Relaxed point defects in Zr4SiGe3Ni4 (P-43m)

Each is one defect in a periodic cell, named by the atoms that it adds and removes. Nearby atoms may have rearranged, and its site needn't be the most stable one. Unless it was free, the lattice is the bulk crystal's, which may come from another functional.

Si in place of one Ni atom (Ge27Ni35Si10Zr36, charge +4), relaxed in r2SCAN+rVV10:
108
Lattice="0 -5.8249 -11.6497 -11.6497 0 5.8249 -5.8249 11.6497 0" pbc="T T T"
Ni -4.35 1.457 -10.171
Ni -7.285 4.361 -10.163
Zr -5.839 -2.917 -8.737
Si -2.944 -2.918 -8.737
Ge -5.828 -0.018 -8.733
Zr -2.914 -0.016 -8.735
Si -8.736 2.911 -8.732
Zr -5.825 2.874 -8.735
Zr -8.769 5.825 -8.739
Ge -5.884 5.761 -8.672
Ni -7.312 -4.364 -7.286
Ni -10.189 -1.486 -7.291
Ni -4.35 -1.486 -7.298
Ni -7.298 1.467 -7.296
Ni -10.174 4.354 -7.298
Ni -4.361 4.357 -7.306
Ni -7.283 7.284 -7.307
Ge -11.714 -2.848 -5.895
Zr -8.655 -2.825 -5.916
Ge -14.492 5.762 -5.89
Ge -5.79 -2.911 -5.826
Zr -2.898 -2.911 -5.822
Zr -11.649 0.035 -5.824
Ge -8.733 0.032 -5.83
Zr -5.822 -0.002 -5.821
Ge -2.908 -0.001 -5.828
Zr -14.567 2.878 -5.816
Ge -11.646 2.927 -5.835
Zr -8.735 2.92 -5.823
Ge -5.827 2.911 -5.822
Zr -2.916 2.908 -5.824
Zr -11.611 5.832 -5.821
Ge -8.719 5.822 -5.823
Zr -5.817 5.824 -5.784
Ni -13.113 -1.489 -4.363
Ni -10.18 1.483 -4.355
Ni -4.348 1.469 -4.354
Ni -13.132 4.363 -4.365
Ni -10.159 7.301 -4.352
Si -10.174 -4.351 -4.35
Ni -7.311 -1.49 -4.34
Ni -1.464 -1.473 -4.35
Ni -7.293 4.354 -4.348
Ge -11.648 0.032 -2.92
Zr -8.739 0.036 -2.918
Ge -5.821 0.003 -2.91
Zr -2.911 0.003 -2.915
Si -14.56 2.878 -2.911
Zr -11.65 2.925 -2.917
Si -8.734 2.929 -2.917
Zr -5.824 2.911 -2.914
Si -2.912 2.915 -2.916
Ge -11.613 5.832 -2.914
Zr -8.722 5.829 -2.906
Ge -5.819 5.824 -2.896
Zr -11.61 8.741 -2.914
Si -8.716 8.742 -2.908
Zr -5.821 8.739 -2.898
Zr -11.742 -2.829 -2.828
Si -8.664 -2.847 -2.849
Zr -14.474 5.729 -2.824
Ni -10.162 -1.49 -1.493
Ni -4.344 -1.473 -1.472
Ni -13.126 1.471 -1.483
Ni -7.302 1.475 -1.48
Ni -1.46 1.482 -1.464
Ni -4.353 4.344 -1.471
Ni -10.178 4.358 -1.48
Ni -13.133 7.313 -1.49
Ni -7.291 7.3 -1.465
Zr -5.91 11.566 -0.082
Zr -11.653 -0.001 -0.015
Ge -8.735 0.002 -0.015
Zr -5.836 0 -0.003
Ge -2.941 -0.001 0
Ge -11.652 2.917 -0.02
Zr -8.743 2.918 -0.015
Ge -5.838 2.908 -0.003
Zr -2.948 2.906 0.002
Ge -14.557 5.828 0.031
Zr -11.648 5.83 -0.002
Ge -8.735 5.826 -0.001
Zr -5.832 5.808 0.006
Ge -2.913 5.812 -0.002
Ge -17.465 8.738 0.031
Zr -14.561 8.737 0.032
Ge -11.646 8.743 -0.001
Zr -8.737 8.735 0.006
Ge -5.823 8.705 0.004
Ni -10.18 1.471 1.457
Ni -4.364 1.469 1.478
Ni -7.307 4.343 1.475
Ni -13.125 4.351 1.466
Ni -15.997 7.301 1.486
Ni -10.175 7.298 1.472
Ni -13.128 10.176 1.475
Ge -11.648 0.001 2.88
Zr -8.745 0.005 2.88
Zr -11.651 2.913 2.873
Si -8.741 2.913 2.875
Zr -14.562 5.822 2.923
Ge -11.653 5.828 2.908
Zr -8.742 5.826 2.909
Si -14.553 8.738 2.925
Zr -11.646 8.735 2.909
Ge -11.66 11.642 2.911
Ni -13.122 7.299 4.355
Ni -15.989 10.189 4.369

One interstitial Ni atom (Ge27Ni37Si9Zr36, charge +5, atomic moments summing to 1 μB), relaxed in r2SCAN+rVV10:
109
Lattice="0 -5.8249 -11.6497 -11.6497 0 5.8249 -5.8249 11.6497 0" pbc="T T T"
Ge -2.915 -0.007 -11.645
Ni -4.343 1.471 -10.17
Ni -7.282 4.356 -10.169
Zr -5.829 -2.906 -8.745
Si -2.913 -2.924 -8.737
Ge -5.826 -0.011 -8.737
Zr -2.911 -0.012 -8.736
Si -8.731 2.904 -8.741
Zr -5.834 2.896 -8.732
Zr -8.733 5.833 -8.745
Ge -5.837 5.809 -8.723
Ni -7.301 -4.351 -7.253
Ni -4.349 -1.475 -7.297
Ni -10.211 -1.439 -7.337
Ni -7.302 1.462 -7.29
Ni -10.152 4.33 -7.321
Ni -4.385 4.312 -7.258
Ni -7.292 7.295 -7.296
Zr -8.814 -2.833 -5.928
Zr -11.583 5.769 -5.902
Ge -11.662 -2.909 -5.833
Ge -5.809 -2.901 -5.846
Zr -2.9 -2.907 -5.824
Zr -11.665 0.007 -5.825
Ge -8.749 0.011 -5.835
Zr -5.825 0.008 -5.819
Ge -2.909 -0.009 -5.821
Zr -14.565 2.911 -5.821
Ge -11.644 2.899 -5.83
Zr -8.73 2.915 -5.819
Ge -5.835 2.896 -5.81
Zr -2.911 2.9 -5.81
Ge -14.579 5.802 -5.846
Ge -8.722 5.817 -5.831
Zr -5.825 5.83 -5.808
Ni -10.093 -4.354 -4.355
Ni -10.179 1.473 -4.356
Ni -10.235 7.305 -4.353
Ni -13.118 -1.483 -4.349
Ni -7.303 -1.543 -4.348
Ni -1.469 -1.478 -4.348
Ni -4.355 1.469 -4.341
Ni -13.123 4.408 -4.345
Ni -7.306 4.36 -4.346
Ni -13.142 7.317 -4.331
Zr -11.656 -2.914 -2.915
Si -8.748 -2.913 -2.888
Ge -11.649 -0.009 -2.916
Zr -8.743 0.015 -2.915
Ge -5.816 0.015 -2.904
Zr -2.895 0.021 -2.908
Si -14.569 2.879 -2.903
Zr -11.649 2.91 -2.912
Si -8.736 2.91 -2.916
Zr -5.828 2.929 -2.91
Si -2.915 2.915 -2.907
Ge -11.63 5.803 -2.892
Zr -8.735 5.833 -2.912
Ge -5.82 5.824 -2.907
Si -8.706 8.748 -2.899
Zr -5.813 8.74 -2.914
Zr -5.735 -2.829 -2.826
Zr -14.638 5.733 -2.819
Ni -10.169 -1.48 -1.478
Ni -13.122 1.47 -1.479
Ni -7.296 1.471 -1.484
Ni -1.459 1.482 -1.466
Ni -10.172 4.349 -1.477
Ni -4.351 4.354 -1.47
Ni -13.119 7.298 -1.54
Ni -7.297 7.304 -1.479
Ni -4.312 -1.436 -1.44
Zr -11.647 0 -0.002
Ge -8.731 -0.007 -0.004
Zr -5.822 0.017 0.003
Ge -2.899 0.008 0.011
Ge -11.649 2.906 -0.005
Zr -8.736 2.914 -0.011
Ge -5.826 2.911 -0.003
Zr -2.918 2.917 0.004
Ge -14.563 5.813 0.027
Zr -11.647 5.828 0.001
Ge -8.734 5.822 -0.007
Zr -5.826 5.831 0.001
Ge -17.466 8.728 0.002
Zr -14.554 8.739 0.009
Ge -11.64 8.742 0.019
Zr -8.72 8.745 0.012
Ge -5.818 8.733 0.003
Ni -10.171 1.474 1.467
Ni -4.357 1.478 1.48
Ni -7.301 4.348 1.472
Ni -13.128 4.357 1.467
Ni -15.99 7.299 1.473
Ni -10.178 7.304 1.462
Ni -13.119 10.178 1.471
Ge -11.641 -0.003 2.91
Zr -8.736 0.002 2.905
Ge -5.821 -0.008 2.893
Zr -11.661 2.918 2.895
Si -8.746 2.916 2.876
Zr -14.562 5.832 2.923
Ge -11.661 5.831 2.901
Zr -8.74 5.839 2.896
Si -14.556 8.734 2.915
Zr -11.653 8.736 2.909
Ni -15.997 10.173 4.349
Ni -13.125 7.308 4.36
Zr -11.648 0.001 5.825

One interstitial Ge atom (Ge28Ni36Si9Zr36, charge +4), relaxed in r2SCAN+rVV10:
109
Lattice="0 -5.8249 -11.6497 -11.6497 0 5.8249 -5.8249 11.6497 0" pbc="T T T"
Ni -4.349 1.466 -10.171
Ni -7.285 4.355 -10.17
Zr -5.834 -2.908 -8.758
Si -2.919 -2.92 -8.739
Ge -5.83 -0.007 -8.739
Zr -2.914 -0.018 -8.738
Si -8.734 2.909 -8.742
Zr -5.844 2.887 -8.734
Zr -8.735 5.828 -8.748
Ge -5.848 5.809 -8.722
Ni -7.308 -4.347 -7.273
Ni -4.34 -1.466 -7.311
Ni -10.224 -1.434 -7.343
Ni -7.306 1.456 -7.291
Ni -10.154 4.327 -7.323
Ni -4.393 4.302 -7.255
Ni -7.296 7.293 -7.298
Zr -8.842 -2.816 -5.951
Ge -5.764 -2.868 -5.887
Ge -14.613 5.767 -5.888
Zr -11.576 5.752 -5.902
Ge -11.682 -2.901 -5.84
Zr -2.892 -2.911 -5.825
Zr -11.674 0.006 -5.824
Ge -8.756 0.023 -5.842
Zr -5.834 0.006 -5.819
Ge -2.912 -0.006 -5.823
Zr -14.568 2.893 -5.818
Ge -11.639 2.896 -5.838
Zr -8.731 2.907 -5.822
Ge -5.838 2.903 -5.811
Zr -2.918 2.889 -5.806
Ge -8.717 5.817 -5.837
Zr -5.834 5.825 -5.805
Ni -13.124 -1.487 -4.351
Ni -7.305 -1.548 -4.351
Ni -10.182 1.469 -4.355
Ni -10.113 -4.351 -4.349
Ni -1.467 -1.478 -4.349
Ni -4.364 1.461 -4.345
Ni -13.129 4.387 -4.345
Ni -7.309 4.356 -4.348
Ge -13.164 7.327 -4.318
Ni -10.202 7.305 -4.348
Zr -11.669 -2.919 -2.915
Si -8.798 -2.851 -2.854
Ge -11.652 -0.009 -2.917
Zr -8.741 0.014 -2.918
Ge -5.812 0.028 -2.902
Zr -2.894 0.018 -2.912
Si -14.578 2.865 -2.895
Zr -11.656 2.89 -2.914
Si -8.74 2.918 -2.922
Zr -5.831 2.921 -2.913
Si -2.92 2.918 -2.908
Ge -11.588 5.771 -2.863
Zr -8.721 5.831 -2.911
Ge -5.817 5.828 -2.908
Zr -5.813 8.736 -2.913
Si -8.691 8.755 -2.902
Zr -5.703 -2.814 -2.816
Zr -14.663 5.702 -2.809
Ni -10.185 -1.47 -1.469
Ni -13.127 1.465 -1.479
Ni -7.304 1.47 -1.487
Ni -1.466 1.481 -1.469
Ni -10.165 4.334 -1.467
Ni -4.355 4.351 -1.474
Ni -13.125 7.3 -1.535
Ni -7.293 7.302 -1.479
Ni -4.309 -1.432 -1.434
Zr -11.653 -0.002 -0.001
Ge -8.736 0.002 -0.012
Zr -5.83 0.019 0.006
Ge -2.904 0.015 0.01
Zr -0.013 0.004 0.001
Ge -11.655 2.911 -0.009
Zr -8.742 2.912 -0.015
Ge -5.829 2.918 -0.01
Zr -2.925 2.913 0.001
Ge -14.573 5.813 0.028
Zr -11.655 5.826 0.01
Ge -8.736 5.832 -0.01
Zr -5.828 5.824 0
Ge -2.918 5.817 0.001
Ge -17.464 8.735 -0.001
Zr -14.558 8.736 0.017
Zr -8.717 8.742 0.013
Ge -5.818 8.737 0.002
Ge -11.635 8.754 0.023
Ni -10.174 1.473 1.464
Ni -4.361 1.476 1.479
Ni -7.308 4.346 1.465
Ni -13.135 4.356 1.463
Ni -15.99 7.298 1.472
Ni -10.183 7.304 1.458
Ni -13.123 10.177 1.471
Ge -11.643 0.006 2.909
Zr -8.74 0.002 2.89
Ge -5.815 -0.007 2.89
Zr -11.672 2.915 2.89
Si -8.755 2.927 2.864
Zr -14.565 5.826 2.922
Ge -11.665 5.838 2.901
Zr -8.744 5.838 2.889
Si -14.555 8.738 2.918
Zr -11.657 8.729 2.907
Ni -16.012 10.161 4.337
Ni -13.13 7.306 4.359

One interstitial Zr atom (Ge27Ni36Si9Zr37, charge +4), relaxed in r2SCAN+rVV10:
109
Lattice="0 -5.8249 -11.6497 -11.6497 0 5.8249 -5.8249 11.6497 0" pbc="T T T"
Ni -4.354 1.459 -10.168
Ni -7.29 4.352 -10.174
Zr -5.844 -2.914 -8.771
Zr -8.738 5.825 -8.75
Si -2.928 -2.922 -8.735
Ge -5.83 -0.008 -8.739
Zr -2.922 -0.025 -8.729
Si -8.729 2.904 -8.748
Zr -5.841 2.888 -8.736
Ge -5.865 5.821 -8.734
Ni -7.302 -4.352 -7.266
Ni -4.352 -1.481 -7.298
Ni -10.226 -1.435 -7.347
Ni -7.306 1.463 -7.299
Ni -10.142 4.313 -7.335
Ni -4.391 4.3 -7.255
Ni -7.298 7.293 -7.294
Zr -8.874 -2.784 -5.968
Zr -11.523 5.69 -5.952
Ge -5.758 -2.839 -5.895
Ge -14.627 5.75 -5.899
Ge -11.701 -2.915 -5.829
Zr -2.878 -2.917 -5.813
Zr -11.674 -0.006 -5.823
Ge -8.742 0.04 -5.831
Zr -5.83 0.032 -5.82
Ge -2.909 -0.008 -5.822
Zr -14.565 2.876 -5.811
Ge -11.652 2.867 -5.823
Zr -8.727 2.91 -5.824
Ge -5.834 2.908 -5.81
Zr -2.912 2.887 -5.807
Ge -8.692 5.828 -5.826
Zr -5.822 5.823 -5.805
Ni -10.142 -4.354 -4.353
Ni -7.301 -1.507 -4.354
Ni -1.46 -1.476 -4.351
Ni -10.182 1.469 -4.357
Zr -13.116 7.289 -4.36
Ni -10.21 7.3 -4.351
Ni -13.133 -1.487 -4.347
Ni -4.352 1.469 -4.342
Ni -13.126 4.377 -4.347
Ni -7.302 4.358 -4.348
Zr -11.686 -2.926 -2.919
Ge -11.652 -0.018 -2.917
Zr -8.735 0.036 -2.923
Ge -5.823 0.049 -2.917
Zr -2.891 0.018 -2.913
Si -14.564 2.849 -2.907
Zr -11.662 2.873 -2.915
Si -8.739 2.928 -2.923
Zr -5.826 2.929 -2.912
Si -2.918 2.918 -2.908
Zr -8.705 5.839 -2.915
Ge -5.811 5.833 -2.906
Si -8.678 8.747 -2.908
Zr -5.802 8.743 -2.908
Si -8.802 -2.842 -2.847
Zr -5.683 -2.779 -2.782
Zr -14.689 5.678 -2.781
Ge -11.577 5.749 -2.848
Ni -10.172 -1.482 -1.48
Ni -13.126 1.454 -1.474
Ni -7.302 1.479 -1.485
Ni -1.471 1.479 -1.472
Ni -10.178 4.349 -1.48
Ni -4.356 4.352 -1.47
Ni -13.119 7.297 -1.508
Ni -7.289 7.306 -1.475
Ni -4.305 -1.429 -1.431
Zr -11.645 -0.007 -0.006
Ge -8.733 0.002 -0.018
Zr -5.829 0.019 -0.003
Ge -2.911 0.017 0.01
Zr -0.031 0.008 0.007
Ge -11.652 2.91 -0.011
Zr -8.745 2.918 -0.024
Ge -5.832 2.92 -0.015
Zr -2.932 2.914 0
Ge -14.557 5.824 0.048
Zr -11.66 5.83 0.028
Ge -8.738 5.829 -0.012
Zr -5.831 5.826 0.002
Ge -2.921 5.811 0.007
Ge -17.457 8.733 -0.001
Zr -14.553 8.731 0.034
Ge -11.644 8.742 0.04
Zr -8.715 8.739 0.015
Ge -5.814 8.738 0.003
Ni -10.177 1.474 1.459
Ni -4.362 1.475 1.475
Ni -7.308 4.349 1.463
Ni -13.13 4.351 1.47
Ni -15.991 7.299 1.48
Ni -10.179 7.3 1.463
Ni -13.121 10.178 1.472
Ge -11.64 0.003 2.91
Zr -8.737 0.009 2.875
Ge -5.828 0.003 2.868
Zr -11.672 2.911 2.888
Si -8.747 2.917 2.852
Zr -14.566 5.822 2.929
Ge -11.667 5.836 2.91
Zr -8.743 5.838 2.889
Si -14.553 8.739 2.926
Zr -11.654 8.724 2.911
Ni -13.129 7.297 4.359
Ni -15.997 10.176 4.351

Ge in place of one Ni atom (Ge28Ni35Si9Zr36, charge +3, atomic moments summing to 0.8 μB), loosely relaxed in r2SCAN+rVV10:
108
Lattice="0 -5.8249 -11.6497 -11.6497 0 5.8249 -5.8249 11.6497 0" pbc="T T T"
Ni -4.353 1.454 -10.172
Ni -7.28 4.367 -10.162
Zr -5.841 -2.919 -8.736
Si -2.941 -2.916 -8.741
Ge -5.831 -0.021 -8.732
Zr -2.919 -0.018 -8.735
Si -8.735 2.912 -8.733
Zr -5.825 2.87 -8.734
Zr -8.768 5.832 -8.744
Ge -5.895 5.733 -8.642
Ni -7.316 -4.364 -7.285
Ni -10.186 -1.47 -7.308
Ni -4.356 -1.491 -7.297
Ni -7.303 1.461 -7.293
Ni -4.377 4.341 -7.29
Ni -10.171 4.353 -7.302
Ni -7.279 7.282 -7.31
Ge -11.751 -2.812 -5.934
Zr -8.695 -2.836 -5.906
Ge -14.466 5.734 -5.902
Ge -5.806 -2.914 -5.825
Zr -2.898 -2.912 -5.826
Zr -11.656 0.031 -5.832
Ge -8.738 0.024 -5.831
Zr -5.827 -0.006 -5.821
Ge -2.909 -0.002 -5.83
Zr -14.566 2.877 -5.817
Ge -11.643 2.922 -5.842
Zr -8.738 2.918 -5.823
Ge -5.834 2.904 -5.818
Zr -2.914 2.907 -5.824
Zr -11.609 5.831 -5.822
Ge -8.718 5.821 -5.826
Zr -5.817 5.825 -5.78
Ni -13.131 -1.475 -4.367
Ni -1.46 -1.474 -4.354
Ni -10.181 1.481 -4.356
Ni -4.353 1.465 -4.357
Ni -13.116 4.347 -4.379
Ni -10.154 7.303 -4.355
Ge -10.103 -4.427 -4.27
Ni -7.317 -1.494 -4.339
Ni -7.297 4.351 -4.346
Zr -11.734 -2.836 -2.862
Ge -11.652 0.025 -2.924
Zr -8.745 0.035 -2.924
Ge -5.821 0.004 -2.908
Zr -2.913 0.002 -2.921
Si -14.56 2.861 -2.91
Zr -11.649 2.922 -2.915
Si -8.734 2.93 -2.917
Zr -5.827 2.911 -2.914
Si -2.921 2.921 -2.921
Ge -11.595 5.832 -2.914
Zr -8.716 5.833 -2.907
Ge -5.82 5.827 -2.895
Zr -11.606 8.741 -2.914
Si -8.713 8.748 -2.909
Zr -5.819 8.744 -2.9
Si -8.634 -2.83 -2.818
Zr -14.414 5.674 -2.764
Ni -10.161 -1.491 -1.496
Ni -4.339 -1.466 -1.47
Ni -13.126 1.466 -1.485
Ni -7.303 1.474 -1.48
Ni -1.479 1.484 -1.484
Ni -4.363 4.35 -1.474
Ni -10.171 4.359 -1.483
Ni -13.117 7.332 -1.472
Ni -7.288 7.307 -1.464
Zr -0.073 -0.046 -0.073
Zr -11.65 -0.002 -0.016
Ge -8.733 0.005 -0.016
Zr -5.833 0.004 -0.001
Ge -2.932 0.005 -0.002
Ge -11.653 2.918 -0.022
Zr -8.743 2.918 -0.015
Ge -5.842 2.913 -0.004
Zr -2.951 2.911 -0.007
Ge -14.559 5.83 0.046
Zr -11.648 5.827 -0.002
Ge -8.735 5.831 -0.004
Zr -5.834 5.812 0.006
Ge -2.92 5.816 -0.006
Ge -17.463 8.738 0.018
Zr -14.56 8.741 0.036
Zr -8.732 8.743 0.006
Ge -5.82 8.722 0.006
Ge -11.637 8.754 0.003
Ni -10.182 1.473 1.455
Ni -4.365 1.474 1.476
Ni -7.311 4.342 1.478
Ni -13.13 4.355 1.466
Ni -15.998 7.304 1.491
Ni -10.173 7.303 1.468
Ni -13.124 10.183 1.478
Ge -11.652 0.006 2.883
Zr -8.75 0.011 2.878
Zr -11.657 2.917 2.872
Si -8.745 2.917 2.88
Zr -14.563 5.822 2.927
Ge -11.655 5.836 2.901
Zr -8.743 5.83 2.905
Si -14.552 8.742 2.925
Zr -11.646 8.738 2.908
Ge -11.658 11.643 2.912
Ni -13.124 7.302 4.348
Ni -15.99 10.195 4.37

Ni in place of one Ge atom (Ge26Ni37Si9Zr36, charge -4), relaxed in r2SCAN+rVV10:
108
Lattice="0 -5.8249 -11.6497 -11.6497 0 5.8249 -5.8249 11.6497 0" pbc="T T T"
Ni -4.343 1.497 -10.189
Ni -7.288 4.355 -10.181
Zr -5.787 -2.867 -8.778
Zr -5.804 2.941 -8.76
Ge -5.815 -5.802 -8.742
Si -2.908 -2.895 -8.745
Zr -8.735 0.004 -8.736
Ge -5.814 0.031 -8.75
Zr -2.909 0.031 -8.745
Si -8.732 2.92 -8.742
Zr -8.738 5.825 -8.743
Ge -5.827 5.853 -8.742
Ni -7.212 -4.263 -7.387
Ni -10.163 -1.479 -7.298
Ni -4.338 -1.445 -7.306
Ni -7.288 1.484 -7.309
Ni -10.182 4.349 -7.303
Ni -4.347 4.357 -7.311
Ni -7.322 7.304 -7.29
Zr -8.732 -3.05 -5.827
Ge -11.64 -2.901 -5.808
Ge -5.823 -2.91 -5.847
Zr -2.936 -2.913 -5.826
Ge -0.007 -2.912 -5.828
Zr -11.642 0.007 -5.828
Ge -8.727 -0.04 -5.824
Zr -5.827 0.001 -5.827
Ge -2.908 0.007 -5.826
Ge -14.555 0.057 -5.836
Ge -11.641 2.911 -5.808
Zr -8.742 2.908 -5.832
Ge -5.82 2.915 -5.838
Zr -14.557 3.062 -5.831
Zr -17.324 5.829 -5.825
Ni -14.558 5.828 -5.827
Zr -11.795 5.824 -5.83
Ge -8.788 5.824 -5.83
Zr -5.841 5.82 -5.844
Ni -7.297 -1.484 -4.355
Ni -1.496 -1.477 -4.362
Ni -13.132 -1.444 -4.354
Ni -4.346 1.479 -4.352
Ni -7.299 4.341 -4.355
Ni -10.196 7.297 -4.354
Ni -10.25 -4.262 -4.27
Ni -10.147 1.454 -4.346
Ni -13.042 4.269 -4.268
Zr -14.563 5.829 -3.054
Zr -11.681 -2.871 -2.88
Si -8.755 -2.912 -2.912
Ge -11.639 0.007 -2.904
Zr -8.724 -0.014 -2.898
Ge -5.817 -0.003 -2.914
Zr -2.905 0.005 -2.907
Si -14.532 2.926 -2.916
Zr -11.61 2.883 -2.878
Si -8.717 2.905 -2.908
Zr -5.817 2.913 -2.918
Si -2.895 2.918 -2.919
Ge -11.647 5.81 -2.911
Zr -8.753 5.819 -2.924
Ge -5.827 5.817 -2.928
Zr -11.672 8.724 -2.925
Si -8.758 8.733 -2.918
Zr -5.859 8.704 -2.95
Ni -4.353 -1.478 -1.48
Ni -13.112 1.465 -1.45
Ni -7.281 1.474 -1.471
Ni -1.457 1.479 -1.476
Ni -10.155 4.346 -1.453
Ni -4.343 4.358 -1.489
Ni -13.126 7.296 -1.484
Ni -7.319 7.285 -1.484
Ni -10.172 -1.457 -1.449
Ge -14.561 5.827 -0.05
Zr -11.642 0.002 0.025
Ge -8.722 0.006 0.05
Zr -5.811 -0.001 0.008
Ge -2.856 0.01 -0.007
Zr -14.558 2.923 -0.008
Ge -11.636 2.912 0.02
Zr -8.723 2.908 0.018
Ge -5.806 2.925 -0.017
Zr -2.892 2.932 -0.011
Zr -11.652 5.829 -0.003
Ge -8.733 5.832 -0.004
Zr -5.811 5.847 -0.012
Zr -14.557 8.738 0.001
Ge -11.648 8.74 -0.002
Zr -8.732 8.746 0
Ge -5.822 8.747 -0.028
Ni -16.006 7.278 1.446
Ni -10.162 1.476 1.495
Ni -4.326 1.485 1.451
Ni -13.112 4.35 1.477
Ni -7.286 4.381 1.454
Ni -10.178 7.307 1.477
Ni -13.119 10.18 1.483
Ge -11.645 -0.012 2.913
Zr -11.627 2.904 2.932
Si -8.707 2.918 2.914
Zr -14.555 5.84 2.899
Ge -11.643 5.832 2.914
Si -14.58 8.741 2.905
Zr -11.665 8.756 2.926
Zr -8.729 0.002 3.052
Ni -13.123 7.312 4.346
Ni -16.075 10.094 4.263

Ni in place of one Si atom (Ge27Ni37Si8Zr36, charge -4), relaxed in r2SCAN+rVV10:
108
Lattice="0 -5.8249 -11.6497 -11.6497 0 5.8249 -5.8249 11.6497 0" pbc="T T T"
Ni -4.343 1.482 -10.193
Ni -7.321 4.335 -10.186
Ge -5.806 0.014 -8.758
Zr -5.811 2.936 -8.75
Ge -5.824 5.835 -8.767
Zr -5.811 -2.912 -8.731
Si -2.861 -2.903 -8.745
Zr -8.723 -0.004 -8.721
Zr -2.892 0.021 -8.75
Si -8.733 2.921 -8.741
Zr -8.733 5.833 -8.739
Ni -7.293 -4.345 -7.29
Ni -10.161 -1.471 -7.276
Ni -4.325 -1.462 -7.324
Ni -7.288 1.506 -7.32
Ni -10.178 4.362 -7.296
Ni -4.342 4.377 -7.313
Ni -7.289 7.306 -7.307
Zr -5.78 0.053 -5.872
Zr -5.804 5.856 -5.851
Ge -11.648 -2.925 -5.825
Ge -5.812 -2.887 -5.832
Zr -2.913 -2.909 -5.831
Ge -14.545 0.007 -5.831
Zr -11.627 -0.01 -5.803
Ge -8.707 0.012 -5.825
Ge -2.907 0.019 -5.834
Zr -14.554 2.927 -5.839
Ge -11.641 2.92 -5.824
Zr -8.735 2.92 -5.824
Ge -5.815 2.948 -5.838
Ge -14.579 5.827 -5.837
Zr -11.665 5.846 -5.81
Ge -8.732 5.836 -5.83
Zr -8.728 -2.909 -5.69
Ni -10.279 -4.453 -4.461
Ni -7.183 -1.362 -4.462
Ni -13.107 -1.471 -4.351
Ni -10.163 1.469 -4.35
Ni -4.337 1.507 -4.358
Ni -13.122 4.366 -4.356
Ni -7.289 4.364 -4.362
Ni -10.183 7.3 -4.354
Ni -1.499 -1.47 -4.34
Zr -11.517 -2.906 -2.914
Ni -8.732 -2.908 -2.913
Zr -5.954 -2.911 -2.918
Zr -8.732 -0.132 -2.915
Ge -11.641 0.013 -2.895
Ge -5.823 0.008 -2.936
Zr -2.937 0.001 -2.915
Zr -11.642 2.922 -2.918
Si -8.727 2.873 -2.913
Zr -5.827 2.917 -2.916
Si -2.908 2.923 -2.914
Si -14.555 2.969 -2.925
Ge -11.638 5.824 -2.896
Zr -8.742 5.821 -2.92
Ge -5.819 5.83 -2.928
Zr -14.556 5.97 -2.92
Si -8.785 8.737 -2.918
Zr -5.841 8.733 -2.933
Ni -4.371 -1.476 -1.479
Ni -13.132 1.506 -1.479
Ni -7.295 1.464 -1.48
Ni -1.497 1.473 -1.488
Ni -10.145 4.33 -1.47
Ni -4.347 4.357 -1.475
Ni -7.299 7.289 -1.478
Ni -10.279 -1.363 -1.372
Ni -13.012 7.197 -1.372
Zr -14.562 8.743 -0.138
Ge -11.652 -2.883 -0.006
Zr -11.687 0.047 0.038
Ge -8.754 0.004 0.001
Zr -5.847 -0.015 -0.015
Ge -2.934 -0.003 -0.006
Zr -14.559 2.945 -0.008
Ge -11.639 2.919 0.008
Zr -8.722 2.901 0.015
Ge -5.816 2.908 -0.003
Zr -2.905 2.917 0.004
Ge -14.532 5.838 -0.001
Zr -11.604 5.79 0.04
Ge -8.715 5.818 0.003
Zr -5.816 5.825 -0.007
Ge -11.647 8.723 0.003
Zr -8.754 8.732 -0.012
Ge -5.825 8.727 -0.016
Zr -5.865 11.611 -0.043
Ni -10.17 1.492 1.499
Ni -4.353 1.47 1.466
Ni -13.114 4.343 1.499
Ni -7.28 4.353 1.477
Ni -15.996 7.306 1.459
Ni -10.154 7.296 1.496
Ni -13.126 10.173 1.463
Ge -11.655 0.001 2.908
Zr -8.731 0.001 2.913
Ge -5.823 0.005 2.909
Zr -11.642 2.917 2.938
Zr -14.558 5.836 2.907
Ge -11.637 5.827 2.936
Si -14.561 8.74 2.863
Zr -11.651 8.744 2.909
Si -8.723 2.918 2.961
Ni -16.004 10.155 4.323
Ni -13.111 7.298 4.354
